Relaxed point defects in Ti9SnO20 (C2/m)

Each is one defect in a periodic cell, named by the atoms that it adds and removes. Nearby atoms may have rearranged, and its site needn't be the most stable one. Unless it was free, the lattice is the bulk crystal's, which may come from another functional.

One O vacancy (O59Sn3Ti27, charge +2), loosely relaxed in r2SCAN:
89
Lattice="0.5484 -6.5215 -7.1673 -6.2472 3.2607 -7.1812 7.3441 3.2607 -7.1533" pbc="T T T"
O 2.252 -0.002 -19.686
Sn 1.314 -0.001 -17.867
O 2.758 -1.302 -17.217
O 2.754 1.304 -17.198
O 0.771 3.259 -16.81
Ti 3.994 -0.004 -16.425
O 0.375 -0.023 -16.099
O 5.297 -1.266 -15.765
O -1.48 -2.017 -15.672
Ti -1.52 -0.009 -15.694
Ti -0.185 3.259 -15.111
O 3.007 -0.013 -14.762
O 1.108 1.992 -14.351
O 1.097 4.543 -14.363
O 1.026 -2.009 -14.296
Ti 1.147 0.002 -14.329
O 5.952 -3.259 -13.926
O -0.824 0.024 -13.91
Ti 2.405 3.259 -13.69
Ti 2.323 -3.255 -13.545
O -1.199 3.259 -13.359
O 5.604 0.004 -13.296
O 3.664 -1.99 -12.891
O -3.078 -1.318 -12.932
O -3.115 1.253 -12.907
O 3.696 2.007 -12.914
Ti -3.336 -3.254 -12.807
Ti 3.73 0.009 -12.816
O 1.811 0 -12.54
Ti 4.98 -3.259 -12.252
Ti -1.825 -0.01 -12.255
O 1.457 3.271 -11.922
O 1.415 -3.268 -11.817
Ti -0.474 3.25 -11.63
O 6.218 -1.941 -11.487
O -0.539 -1.364 -11.549
O -0.541 1.298 -11.523
O -0.56 5.205 -11.529
Ti 6.321 0.02 -11.42
O -2.359 -3.264 -11.183
Ti -0.438 -3.259 -11.163
O 4.38 0.014 -11.07
O -2.393 3.251 -11.085
Sn 0.822 -0.016 -10.765
O 4.1 -3.286 -10.381
O -2.717 0.006 -10.432
O 4.087 3.276 -10.426
Ti 2.233 3.253 -10.156
Ti -4.62 0.01 -10.092
O 2.215 -5.224 -9.976
Ti 2.276 -3.27 -10.034
O 2.206 -1.317 -10
O 2.197 1.312 -10.019
O -4.597 1.958 -9.991
O 0.258 3.275 -9.73
O 0.256 -3.273 -9.534
Ti 3.437 -0.002 -9.225
Ti -3.329 3.245 -9.218
O -0.152 -0.003 -8.976
O -2.038 -1.999 -8.628
O 4.752 -1.272 -8.592
Ti -2.074 -0.03 -8.627
O 4.754 1.276 -8.596
Ti 4.612 3.255 -8.568
O -2.02 1.998 -8.532
O 2.829 -3.266 -8.161
O -3.959 -0.005 -8.212
Ti -0.579 3.252 -8.163
O 2.79 3.267 -8.202
Ti -0.794 -3.286 -7.78
O 2.455 0.008 -7.576
O -4.342 3.262 -7.544
O 0.547 -1.995 -7.153
Ti 0.564 0.002 -7.191
O 0.532 -4.541 -7.142
O 0.49 2 -7.145
O -1.367 -0.029 -6.776
Ti 1.825 -3.244 -6.468
O -3.613 1.32 -5.788
Ti 3.154 0.007 -5.653
O 3.112 1.99 -5.723
O 1.255 -0.006 -5.375
Ti -2.341 0.023 -5.136
O 0.888 -3.258 -4.699
O -1.079 1.367 -4.403
O -1.1 -1.293 -4.344
Sn 0.277 0.018 -3.598
O -0.729 0.03 -1.827
Ti -0.056 -0.009 -0.113

One Ti vacancy (O60Sn3Ti26, charge -4), loosely relaxed in r2SCAN:
89
Lattice="0.5484 -6.5215 -7.1673 -6.2472 3.2607 -7.1812 7.3441 3.2607 -7.1533" pbc="T T T"
O 2.383 -0.062 -19.686
Sn 1.394 -0.009 -17.905
O 2.742 1.319 -17.165
O 2.739 -1.326 -17.148
O 0.771 3.265 -16.778
Ti 4.16 -0.006 -16.405
O 0.383 0.007 -16.133
O -1.498 -1.976 -15.778
O 5.171 -1.381 -15.811
Ti -1.542 -0.006 -15.739
Ti -0.184 3.284 -15.081
O 3.002 0.002 -14.742
O 1.102 -1.983 -14.349
Ti 1.09 0.007 -14.312
O 1.096 1.982 -14.326
O 1.091 4.511 -14.323
O 5.977 -3.265 -13.905
O -0.832 0.001 -13.935
Ti 2.377 -3.28 -13.631
Ti 2.378 3.29 -13.638
O -1.171 -3.263 -13.349
O -1.168 3.272 -13.323
O 5.576 0.004 -13.241
Ti 3.771 -0.002 -12.965
Ti -3.059 -3.231 -12.944
O 3.702 -1.985 -12.916
O -3.097 -1.284 -12.908
O -3.091 1.298 -12.924
O 3.685 1.979 -12.918
O 1.785 -0.014 -12.536
Ti -1.927 0.014 -12.188
Ti 4.929 -3.256 -12.141
O 1.464 -3.259 -11.906
O 1.439 3.256 -11.865
Ti 6.299 -0.002 -11.565
O 6.281 -1.953 -11.498
O -0.566 -1.305 -11.518
O -0.547 1.311 -11.52
Ti -0.494 3.253 -11.466
O -0.538 5.212 -11.506
Ti -0.484 -3.251 -11.395
O -2.414 -3.269 -11.096
O -2.404 3.268 -11.084
O 4.373 0 -11.047
Sn 0.81 -0.012 -10.754
O -2.75 0.05 -10.454
O 4.082 -3.243 -10.429
O 4.047 3.206 -10.442
O 2.205 -5.2 -9.976
Ti 2.057 -3.255 -10.009
O 2.192 -1.306 -9.98
Ti -4.691 -0.026 -10.038
O 2.177 1.299 -10
O -4.604 1.964 -10.017
Ti 2.135 3.282 -10.027
O 0.256 -3.259 -9.734
O 0.207 3.257 -9.645
Ti 3.509 0.025 -9.324
Ti -3.291 3.23 -9.313
O -0.165 0.015 -8.967
O -2.174 -1.883 -8.661
O 4.747 -1.277 -8.58
Ti -2.08 -0.088 -8.571
O 4.76 1.26 -8.59
O -2.034 2.007 -8.617
Ti 4.725 3.343 -8.532
O 2.83 -3.255 -8.174
O -4.007 0.05 -8.182
O 2.8 3.205 -8.179
Ti -0.752 3.24 -7.852
O 2.496 0.05 -7.567
O -4.289 3.216 -7.585
Ti 0.539 -6.436 -7.158
Ti 0.528 -0.082 -7.159
O 0.543 2.013 -7.171
O 0.675 -4.632 -7.093
O 0.665 -1.883 -7.092
O -1.382 0.005 -6.757
Ti 1.704 -3.257 -6.535
Ti 3.178 -0.011 -5.794
O -3.644 1.258 -5.736
O 3.167 2.002 -5.728
O 1.28 0.071 -5.349
Ti -2.42 -0.011 -5.01
O 0.894 -3.249 -4.688
O -1.074 -1.302 -4.346
O -1.109 1.306 -4.344
Sn 0.281 0.022 -3.577
O -0.705 -0.012 -1.798

One Sn vacancy (O60Sn2Ti27, charge -4), loosely relaxed in r2SCAN:
89
Lattice="0.5484 -6.5215 -7.1673 -6.2472 3.2607 -7.1812 7.3441 3.2607 -7.1533" pbc="T T T"
Ti 1.658 0.018 -21.42
O 2.379 0 -19.742
O 2.812 -1.383 -17.124
O 2.807 1.387 -17.116
O 0.753 3.287 -16.807
Ti 3.816 0.005 -16.561
O 0.364 -0.001 -16.099
O -1.487 -1.991 -15.784
O 5.301 -1.286 -15.752
Ti -1.434 -0.012 -15.814
Ti -0.201 3.249 -15.047
O 3.029 0.006 -14.736
Ti 1.079 -0.015 -14.421
O 1.115 1.992 -14.352
O 1.12 -1.99 -14.344
O 1.082 4.527 -14.323
O 5.962 -3.269 -13.922
O -0.837 -0.002 -13.921
Ti 2.484 -3.266 -13.594
Ti 2.395 3.277 -13.618
O -1.183 3.219 -13.355
O -1.15 -3.252 -13.328
O 5.607 0.038 -13.335
Ti -3.168 -3.245 -12.867
O 3.691 -1.976 -12.905
O -3.113 -1.271 -12.904
Ti 3.695 -0.05 -12.911
O -3.119 1.267 -12.928
O 3.688 1.997 -12.911
O 1.811 0.004 -12.534
Ti -1.856 0.041 -12.221
Ti 5.173 -3.267 -12.095
O 1.442 -3.26 -11.866
O 1.444 3.234 -11.867
O -0.609 5.133 -11.557
Ti -0.504 -3.258 -11.464
O 6.182 -1.878 -11.537
O -0.55 -1.315 -11.505
Ti 6.339 -0.065 -11.479
O -0.55 1.302 -11.525
Ti -0.474 3.314 -11.432
O -2.403 -3.26 -11.078
O 4.36 0.037 -11.071
O -2.429 3.22 -11.092
Sn 0.822 0.001 -10.763
O 4.05 -3.26 -10.425
O -2.717 0.041 -10.431
O 4.084 3.224 -10.421
Ti -4.685 -0.056 -10.084
O 2.2 -5.207 -10
Ti 2.149 -3.268 -10.048
O 2.191 -1.315 -9.992
O 2.192 1.301 -9.98
O -4.598 1.955 -9.997
Ti 2.104 3.326 -10.017
O 0.206 -3.262 -9.638
O 0.21 3.239 -9.632
Ti 3.498 0.036 -9.326
Ti -3.295 3.217 -9.289
O -0.155 0.01 -8.97
O -2.038 -1.969 -8.611
O 4.752 -1.274 -8.611
Ti -2.101 -0.042 -8.589
O 4.755 1.264 -8.581
O -2.028 1.991 -8.591
Ti 4.745 3.306 -8.585
O 2.799 -3.27 -8.176
O -3.966 0.041 -8.167
O 2.836 3.223 -8.156
Ti -0.839 -3.256 -7.917
Ti -0.74 3.257 -7.794
O 2.469 -0.003 -7.571
O -4.309 3.262 -7.599
O 0.528 -4.534 -7.16
O 0.545 -1.986 -7.181
Ti 0.549 -0.003 -7.174
O 0.555 1.987 -7.158
O -1.37 0.003 -6.768
Ti 1.845 -3.255 -6.546
Ti 3.194 0.041 -5.753
O -3.654 1.275 -5.728
O 3.137 1.968 -5.727
O 1.255 -0.01 -5.37
Ti -2.398 -0.041 -5.019
O 0.887 -3.239 -4.706
O -1.094 -1.297 -4.36
O -1.092 1.314 -4.344
Sn 0.281 -0.001 -3.577
O -0.712 -0.005 -1.805

One interstitial O atom (O61Sn3Ti27, charge -2), loosely relaxed in r2SCAN:
91
Lattice="0.5484 -6.5215 -7.1673 -6.2472 3.2607 -7.1812 7.3441 3.2607 -7.1533" pbc="T T T"
O 2.341 -0.015 -19.683
Sn 1.323 -0.033 -17.88
O 2.714 -1.32 -17.126
O 2.656 1.276 -17.029
O 0.766 3.227 -16.814
Ti 4.058 -0.101 -16.433
O 0.308 -0.042 -16.102
O -1.477 -2.032 -15.858
O 5.304 -1.297 -15.747
Ti -1.673 -0.184 -15.482
Ti -0.156 3.164 -15.119
O 3.056 -0.028 -14.725
Ti 1.142 0.008 -14.406
O 1.148 2.004 -14.375
O 1.091 -1.993 -14.339
O 1.073 4.524 -14.34
Ti 1.034 6.474 -14.29
O 5.947 -3.28 -13.907
O -0.684 0.157 -13.858
O -2.603 -1.124 -13.838
Ti 2.44 3.336 -13.698
Ti 2.399 -3.25 -13.632
O -1.204 -3.25 -13.315
O 5.599 -0.007 -13.309
O -1.184 3.254 -13.331
Ti -3.088 -2.9 -12.909
O 3.667 -2 -12.871
Ti 3.704 0.048 -12.871
O -3.118 1.287 -12.917
O 3.684 2.007 -12.899
O 1.799 0.015 -12.545
Ti -1.891 -0.069 -12.249
Ti 4.894 -3.248 -12.073
O -3.637 -1.114 -11.986
O 1.384 -3.259 -11.891
O 1.432 3.255 -11.863
O 6.225 -1.958 -11.478
O -0.597 -1.312 -11.519
O -0.584 1.306 -11.517
Ti -0.479 3.224 -11.495
O -0.574 5.193 -11.511
Ti -0.498 -3.288 -11.441
Ti 6.245 0.043 -11.38
O -2.449 -3.256 -11.087
O 4.332 -0.004 -11.07
O -2.426 3.237 -11.091
Sn 0.786 0.015 -10.768
O 4.031 -3.294 -10.38
O 4.033 3.282 -10.402
Ti -4.512 -0.151 -10.316
O -2.61 0.127 -10.327
Ti 2.128 -3.295 -10.067
O 2.169 -1.291 -10.061
Ti 2.101 3.212 -10.055
O 2.172 -5.24 -9.98
O 2.174 1.307 -9.98
O -4.594 1.898 -10.021
O 0.176 -3.268 -9.639
O 0.199 3.232 -9.634
Ti -3.365 3.154 -9.26
Ti 3.43 -0.101 -9.22
O -0.158 -0.014 -8.944
O -2.052 -2.005 -8.585
O 4.727 -1.309 -8.562
O 4.744 1.244 -8.609
Ti -2.103 -0.048 -8.52
O -2.056 1.981 -8.535
Ti 4.7 3.163 -8.548
O 2.668 -3.088 -8.272
O -3.976 -0.012 -8.214
O 2.811 3.243 -8.159
Ti -0.74 3.215 -7.853
Ti -0.737 -3.26 -7.815
O 2.456 -0.013 -7.576
O -4.344 3.251 -7.57
O 0.537 -2.004 -7.155
O 0.538 1.983 -7.158
O 0.562 -4.549 -7.132
Ti 0.525 -0.048 -7.141
O -1.357 -0.003 -6.71
Ti 1.889 -3.339 -6.405
O -3.667 1.3 -5.754
Ti 3.201 0.004 -5.698
O 3.116 1.981 -5.716
O 1.246 -0.011 -5.356
Ti -2.458 0.081 -5.007
O 0.722 -3.073 -4.752
O -1.186 -1.292 -4.278
O -1.102 1.304 -4.318
Sn 0.261 -0.05 -3.573
O -0.718 -0.013 -1.78

One interstitial Ti atom (O60Sn3Ti28, charge +4), loosely relaxed in r2SCAN:
91
Lattice="0.5484 -6.5215 -7.1673 -6.2472 3.2607 -7.1812 7.3441 3.2607 -7.1533" pbc="T T T"
O 2.392 -0.066 -19.763
O 0.003 -1.208 -18.625
Sn 1.48 0.097 -17.976
O 2.735 -1.275 -17.135
O 0.743 3.225 -16.817
Ti 3.994 -0.155 -16.328
O 0.469 0.124 -16.204
Ti -1.427 -0.061 -15.953
O -1.442 -1.973 -15.855
O 5.335 -1.255 -15.708
Ti -0.148 3.464 -15.178
O 3.035 0.093 -14.74
O 1.135 -1.985 -14.397
Ti 1.187 -0.085 -14.39
O 1.121 4.538 -14.355
O 0.865 1.973 -14.177
O -0.753 -0.164 -14.05
O 5.974 -3.251 -13.92
Ti 2.407 -3.224 -13.643
Ti 2.237 3.196 -13.526
O -1.151 -3.241 -13.341
O 5.6 0.096 -13.336
Ti -1.211 1.435 -13.327
O -1.2 3.357 -13.301
Ti -3.068 -3.451 -13.111
O -3.035 1.412 -13.052
O 3.699 -1.937 -12.946
O -3.172 -1.341 -12.854
O 3.614 1.979 -12.82
Ti 3.711 0.03 -12.74
O 1.771 -0.052 -12.54
Ti 5.006 -3.111 -12.247
O 1.464 -3.221 -11.871
O 1.416 3.366 -11.824
Ti -0.377 -3.361 -11.556
O 6.334 -1.894 -11.573
Ti 6.419 0.052 -11.623
O -0.487 1.44 -11.639
O -0.635 -1.374 -11.374
Ti -0.512 3.467 -11.327
Ti -2.487 -1.375 -11.165
O -2.406 -3.277 -11.121
O -2.431 3.3 -11.076
O 4.399 -0.055 -11.029
Sn 0.719 0.031 -10.777
O 4.061 -3.147 -10.458
O 4.05 3.294 -10.403
O -2.775 0.202 -10.293
O -4.361 -1.856 -10.195
O 2.21 -5.177 -10.026
Ti 2.124 -3.239 -9.976
O 2.117 -1.272 -9.956
O 2.176 1.304 -10.028
O -4.632 2.003 -9.965
Ti 2.147 3.194 -10.006
Ti -4.721 0.131 -9.925
O 0.227 -3.304 -9.642
O 0.211 3.241 -9.61
Ti 3.438 -0.088 -9.255
Ti -3.303 3.317 -9.325
O -0.22 0.093 -8.958
O -2.024 -1.94 -8.773
O 4.718 1.29 -8.634
Ti 4.719 3.262 -8.6
O -2.103 2.017 -8.513
Ti -2.165 0.046 -8.404
O 4.719 -1.289 -8.341
O 2.868 -3.29 -8.178
O 2.828 3.271 -8.176
O -4.054 -0.069 -8.121
Ti -0.702 -3.148 -7.938
Ti -0.736 3.211 -7.86
O 2.45 0.102 -7.569
O -4.342 3.315 -7.639
Ti 0.52 -6.372 -7.163
O 0.602 -1.956 -7.202
Ti 0.568 0.011 -7.248
O 0.559 -4.472 -7.14
O 0.547 2.014 -7.139
O -1.377 -0.044 -6.71
Ti 1.951 -3.22 -6.48
O -3.65 1.224 -5.787
Ti 3.045 0.198 -5.662
O 3.16 2.07 -5.712
O 1.218 0.031 -5.364
Ti -2.419 -0.069 -5.017
O 0.941 -3.149 -4.693
O -1.114 -1.298 -4.295
O -1.127 1.303 -4.349
Sn 0.255 0.033 -3.568
O -0.721 0.021 -1.791

One interstitial Sn atom (O60Sn4Ti27, charge +4), loosely relaxed in r2SCAN:
91
Lattice="0.5484 -6.5215 -7.1673 -6.2472 3.2607 -7.1812 7.3441 3.2607 -7.1533" pbc="T T T"
O 2.395 -0.053 -19.766
O -0.007 -1.19 -18.609
Sn 1.484 0.103 -17.986
O 2.736 -1.269 -17.137
O 0.741 3.238 -16.819
Ti 4.007 -0.165 -16.344
O 0.479 0.127 -16.217
Ti -1.418 -0.131 -15.983
O -1.429 -2.006 -15.907
O 5.339 -1.256 -15.709
Ti -0.144 3.508 -15.189
O 3.054 0.096 -14.745
O 1.154 -2.005 -14.413
Ti 1.217 -0.133 -14.432
O 1.13 4.552 -14.356
O 0.876 1.978 -14.191
O -0.736 -0.299 -14.099
O 5.973 -3.25 -13.917
Ti 2.414 -3.233 -13.646
Ti 2.234 3.197 -13.522
Sn -1.193 1.408 -13.356
O -1.149 -3.236 -13.346
O 5.597 0.106 -13.343
O -1.212 3.409 -13.285
Ti -3.063 -3.441 -13.106
O 3.695 -1.929 -12.954
O -3.158 1.431 -13.022
O -3.16 -1.332 -12.843
O 3.605 1.988 -12.812
Ti 3.698 0.037 -12.739
O 1.76 -0.048 -12.558
Ti 5.004 -3.088 -12.242
O 1.469 -3.221 -11.874
O 1.412 3.391 -11.823
Ti -0.356 -3.35 -11.552
O 6.331 -1.886 -11.571
Ti 6.4 0.062 -11.62
O -0.469 1.477 -11.519
O -0.631 -1.365 -11.382
Ti -0.513 3.488 -11.272
Ti -2.478 -1.377 -11.151
O -2.41 -3.277 -11.123
O -2.441 3.296 -11.075
O 4.399 -0.054 -11.036
Sn 0.728 0.035 -10.774
O 4.047 -3.145 -10.47
O 4.057 3.305 -10.405
O -2.78 0.205 -10.296
O -4.365 -1.852 -10.196
O 2.205 -5.18 -10.021
O 2.117 -1.27 -9.953
O 2.19 1.306 -10.034
O -4.641 1.999 -9.983
Ti 2.16 3.183 -10.024
Ti 2.128 -3.248 -9.948
Ti -4.721 0.114 -9.922
O 0.227 -3.299 -9.649
O 0.238 3.258 -9.587
Ti -3.332 3.274 -9.311
Ti 3.436 -0.102 -9.24
O -0.218 0.083 -8.951
O -2.025 -1.937 -8.796
O 4.712 1.299 -8.645
Ti 4.709 3.268 -8.61
O -2.103 2.006 -8.514
O 4.731 -1.281 -8.357
Ti -2.158 0.026 -8.411
O 2.891 -3.295 -8.174
O 2.831 3.267 -8.179
O -4.055 -0.069 -8.125
Ti -0.698 -3.158 -7.923
Ti -0.742 3.187 -7.851
O 2.452 0.107 -7.569
O -4.335 3.322 -7.639
Ti 0.584 0.002 -7.252
Ti 0.503 -6.367 -7.159
O 0.54 -4.474 -7.157
O 0.597 -1.956 -7.205
O 0.547 2.008 -7.139
O -1.386 -0.05 -6.711
Ti 1.948 -3.209 -6.444
O -3.649 1.233 -5.792
O 3.16 2.084 -5.707
Ti 3.025 0.229 -5.616
O 1.194 0.064 -5.364
Ti -2.412 -0.055 -5.038
O 0.923 -3.167 -4.697
O -1.135 1.313 -4.353
O -1.117 -1.292 -4.298
Sn 0.242 0.043 -3.565
O -0.722 0.012 -1.789

One interstitial Sn atom (O60Sn4Ti27, charge +2), loosely relaxed in r2SCAN:
91
Lattice="0.5484 -6.5215 -7.1673 -6.2472 3.2607 -7.1812 7.3441 3.2607 -7.1533" pbc="T T T"
O 2.385 -0.019 -19.774
O 0.025 -1.22 -18.711
Sn 1.458 0.098 -17.991
O 2.956 1.416 -17.34
O 2.754 -1.251 -17.172
O 0.709 3.244 -16.784
Ti 3.993 -0.14 -16.334
O 0.469 0.085 -16.219
O -1.461 -1.945 -15.86
Ti -1.451 0.013 -15.896
O 5.318 -1.256 -15.729
Ti -0.197 3.253 -15.037
O 3.057 0.089 -14.745
O 1.149 -1.942 -14.371
Ti 1.155 -0.005 -14.374
Ti 7.85 -3.224 -14.339
O 1.093 2 -14.299
O 1.034 4.542 -14.329
O -0.737 -0.006 -14.08
O 5.971 -3.222 -13.93
Ti 2.402 -3.212 -13.672
Ti 2.302 3.271 -13.561
O -1.139 -3.158 -13.378
O 5.587 0.096 -13.34
O -1.221 3.016 -13.282
Ti -3.05 -3.375 -13.115
O 3.697 -1.929 -12.938
O -3.204 -1.299 -12.832
Ti 3.728 0.051 -12.814
O 3.63 2.012 -12.839
O 1.783 -0.03 -12.539
Sn -1.665 0.739 -12.497
Ti 4.97 -3.121 -12.222
O 1.496 -3.232 -11.891
O 1.462 3.416 -11.847
Ti -0.341 -3.343 -11.618
Ti 6.358 0.054 -11.576
O 6.285 -1.895 -11.545
O -0.258 1.498 -11.354
Ti -0.483 3.451 -11.393
O -0.559 -1.376 -11.339
O -2.383 -3.304 -11.172
Ti -2.48 -1.406 -11.056
O 4.379 0.016 -11.059
O -2.41 3.234 -11.113
Sn 0.854 -0.032 -10.702
O 4.069 -3.207 -10.476
O 4.075 3.3 -10.408
O -2.798 0.268 -10.295
O 2.221 -5.188 -10.035
O 2.226 1.346 -10.017
O -4.637 2.003 -9.997
Ti 2.162 3.24 -10.048
Ti 2.163 -3.254 -9.949
O 2.208 -1.302 -9.939
Ti -4.778 0.136 -9.883
O 0.24 -3.307 -9.665
O 0.244 3.374 -9.617
Ti -3.275 3.334 -9.355
Ti 3.506 0.009 -9.285
O -2.036 -1.911 -8.867
O -0.182 0.072 -8.939
O 4.726 -1.265 -8.592
Ti 4.724 3.235 -8.579
Ti -2.117 0.1 -8.464
O 4.746 1.286 -8.524
O -2.048 2.049 -8.547
O 2.859 -3.307 -8.186
O 2.826 3.3 -8.191
O -4.027 0.017 -8.113
Ti -0.69 -3.195 -7.998
Ti -0.7 3.285 -7.912
O -4.339 3.289 -7.665
O 2.438 0.116 -7.604
O 0.477 -4.518 -7.206
O 0.519 -1.948 -7.206
Ti 0.543 -0.001 -7.198
O 0.54 2.049 -7.171
O -1.388 -0.015 -6.715
Ti 1.781 -3.298 -6.452
O 2.847 -1.827 -5.9
Ti 3.099 0.177 -5.791
O -3.62 1.279 -5.793
O 3.196 2.055 -5.77
O 1.231 0.116 -5.38
Ti -2.407 -0.035 -5.026
O 0.862 -3.217 -4.686
O -1.102 1.318 -4.369
O -1.101 -1.282 -4.325
Sn 0.269 0.039 -3.591
O -0.726 0.016 -1.82

O in place of one Ti atom (O61Sn3Ti26, charge -2), loosely relaxed in r2SCAN:
90
Lattice="0.5484 -6.5215 -7.1673 -6.2472 3.2607 -7.1812 7.3441 3.2607 -7.1533" pbc="T T T"
O 2.347 0.046 -19.734
O 0.035 -1.294 -18.632
Sn 1.384 0.071 -17.916
O 2.877 -1.321 -17.519
O 4.083 -0.65 -17.17
O 2.571 1.451 -17.183
O 0.706 3.365 -16.787
O 0.395 -0.044 -16.129
O -1.501 -1.984 -15.751
Ti -1.502 -0.051 -15.685
O 5.501 -1.441 -15.498
Ti -0.187 3.333 -15.065
O 2.97 -0.015 -14.658
O 1.088 1.995 -14.353
Ti 7.823 -3.212 -14.305
O 1.082 -1.986 -14.304
Ti 1.187 0.04 -14.347
O 1.104 4.53 -14.3
O -0.86 0.002 -13.909
O 5.992 -3.356 -13.847
Ti 2.38 -3.236 -13.642
Ti 2.375 3.267 -13.623
O -1.191 -3.246 -13.305
O 5.617 0.043 -13.272
O -1.175 3.28 -13.303
Ti -3.105 -3.233 -13.063
Ti 3.725 -0.007 -12.987
O 3.703 -1.993 -12.889
O -3.121 -1.262 -12.925
O -3.116 1.296 -12.897
O 3.694 1.996 -12.894
O 1.791 0 -12.504
Ti 4.949 -3.288 -12.17
Ti -1.884 0.004 -12.232
O 1.416 -3.255 -11.857
O 1.428 3.207 -11.872
O 6.212 -1.924 -11.486
O -0.606 -1.333 -11.485
O -0.564 1.315 -11.486
Ti -0.49 3.258 -11.457
Ti -0.414 -3.269 -11.443
Ti 6.279 0.028 -11.447
O -2.568 -3.291 -11.146
O -2.403 3.29 -11.08
O 4.365 0.006 -11.035
Sn 0.791 -0.035 -10.751
O 4.051 -3.272 -10.404
O -2.746 0.015 -10.43
O 4.067 3.231 -10.397
O 2.179 -5.199 -9.982
Ti 2.181 -3.295 -9.957
O 2.175 -1.318 -9.971
Ti -4.669 -0.066 -10.008
O 2.181 1.278 -9.99
O -4.589 1.986 -10.035
Ti 2.155 3.121 -10.05
O 0.194 -3.26 -9.637
O 0.257 3.317 -9.624
Ti -3.294 3.174 -9.35
Ti 3.539 -0.086 -9.319
O -0.142 0.053 -8.957
O 4.773 -1.29 -8.575
Ti -2.09 -0.113 -8.626
O -2.018 2.012 -8.606
Ti 4.697 3.306 -8.591
O -1.953 -1.904 -8.537
O 4.703 1.249 -8.541
O 2.826 -3.251 -8.157
O -3.971 0.03 -8.171
O 2.779 3.305 -8.195
Ti -0.874 -3.248 -7.937
Ti -0.758 3.27 -7.859
O 2.472 0.002 -7.559
O -4.337 3.243 -7.626
O 0.574 -4.533 -7.155
O 0.558 -1.957 -7.163
Ti 0.55 -0.005 -7.168
O 0.555 2.01 -7.158
O -1.36 0.056 -6.735
Ti 1.73 -3.232 -6.427
Ti 3.181 0.005 -5.781
O -3.676 1.276 -5.757
O 3.127 1.998 -5.733
O 1.253 0.035 -5.362
Ti -2.38 0.009 -5.103
O 0.846 -3.204 -4.712
O -1.115 -1.278 -4.355
O -1.13 1.333 -4.296
Sn 0.261 0.008 -3.578
O -0.703 -0.083 -1.792

O in place of one Ti atom (O61Sn3Ti26, charge -4), loosely relaxed in r2SCAN:
90
Lattice="0.5484 -6.5215 -7.1673 -6.2472 3.2607 -7.1812 7.3441 3.2607 -7.1533" pbc="T T T"
O 2.339 -0.12 -19.751
Sn 1.353 -0.123 -17.93
O 2.744 1.359 -17.804
O 2.641 -1.417 -17.196
O 0.762 3.22 -16.812
O 2.957 1.546 -16.396
O 0.409 0.016 -16.135
O -1.475 -1.999 -15.777
O 5.426 -1.39 -15.691
Ti -1.534 -0.012 -15.701
Ti -0.214 3.224 -15.041
O 2.987 -0.129 -14.608
Ti 1.196 -0.004 -14.356
O 1.1 -2.011 -14.336
O 1.128 1.972 -14.324
O 1.083 4.501 -14.344
O 5.992 -3.322 -13.898
O -0.846 -0.038 -13.92
Ti 2.365 -3.268 -13.594
Ti 2.365 3.309 -13.609
O -1.168 -3.286 -13.347
O 5.639 -0.03 -13.29
O -1.167 3.22 -13.334
Ti 3.73 -0.007 -12.963
O 3.714 -2.021 -12.875
O -3.129 -1.293 -12.908
O -3.092 1.253 -12.923
O 3.718 1.971 -12.924
Ti -3.06 -3.259 -12.792
O 1.804 -0.014 -12.498
Ti 5.01 -3.278 -12.287
Ti -1.865 -0.035 -12.226
O 1.473 -3.269 -11.87
O 1.424 3.209 -11.88
O 6.267 -1.996 -11.504
O -0.543 -1.332 -11.495
Ti 6.3 -0.025 -11.48
O -0.551 1.271 -11.524
O -0.589 5.141 -11.504
Ti -0.525 -3.288 -11.396
Ti -0.467 3.191 -11.412
O -2.344 -3.289 -11.134
O -2.413 3.22 -11.093
O 4.399 -0.028 -11.038
Sn 0.822 -0.028 -10.734
O 4.075 -3.279 -10.402
O -2.705 0.007 -10.428
O 4.076 3.223 -10.406
Ti 2.224 -3.28 -10.059
O 2.209 -5.229 -10
O 2.197 -1.337 -9.969
Ti -4.68 -0.039 -10.013
O 2.206 1.272 -9.987
O -4.582 1.944 -10.007
Ti 2.167 3.343 -9.996
O 0.231 -3.285 -9.64
O 0.195 3.188 -9.639
Ti 3.499 0.045 -9.334
Ti -3.291 3.21 -9.293
O -0.134 0.064 -8.951
O 4.757 -1.305 -8.575
Ti -2.113 -0.089 -8.602
O 4.777 1.229 -8.573
O -2.011 2.001 -8.614
Ti 4.718 3.33 -8.604
O -1.878 -1.882 -8.48
O 2.837 -3.286 -8.171
O 2.843 3.232 -8.154
O -3.919 0.223 -8.079
Ti -0.863 -3.29 -7.989
Ti -0.767 3.23 -7.834
O 2.488 -0.004 -7.563
O -4.307 3.24 -7.608
O 0.575 -4.566 -7.153
O 0.583 -1.976 -7.198
Ti 0.572 -0.03 -7.184
Ti -6.163 3.28 -7.233
O 0.575 1.983 -7.146
O -1.336 0.05 -6.711
Ti 1.757 -3.237 -6.459
Ti 3.21 -0.008 -5.752
O -3.656 1.256 -5.663
O 3.149 1.959 -5.73
O 1.277 -0.02 -5.369
Ti -2.367 -0.023 -5.082
O 0.846 -3.143 -4.755
O -1.107 -1.325 -4.326
O -1.075 1.29 -4.316
Sn 0.295 -0.027 -3.593
O -0.673 -0.077 -1.807
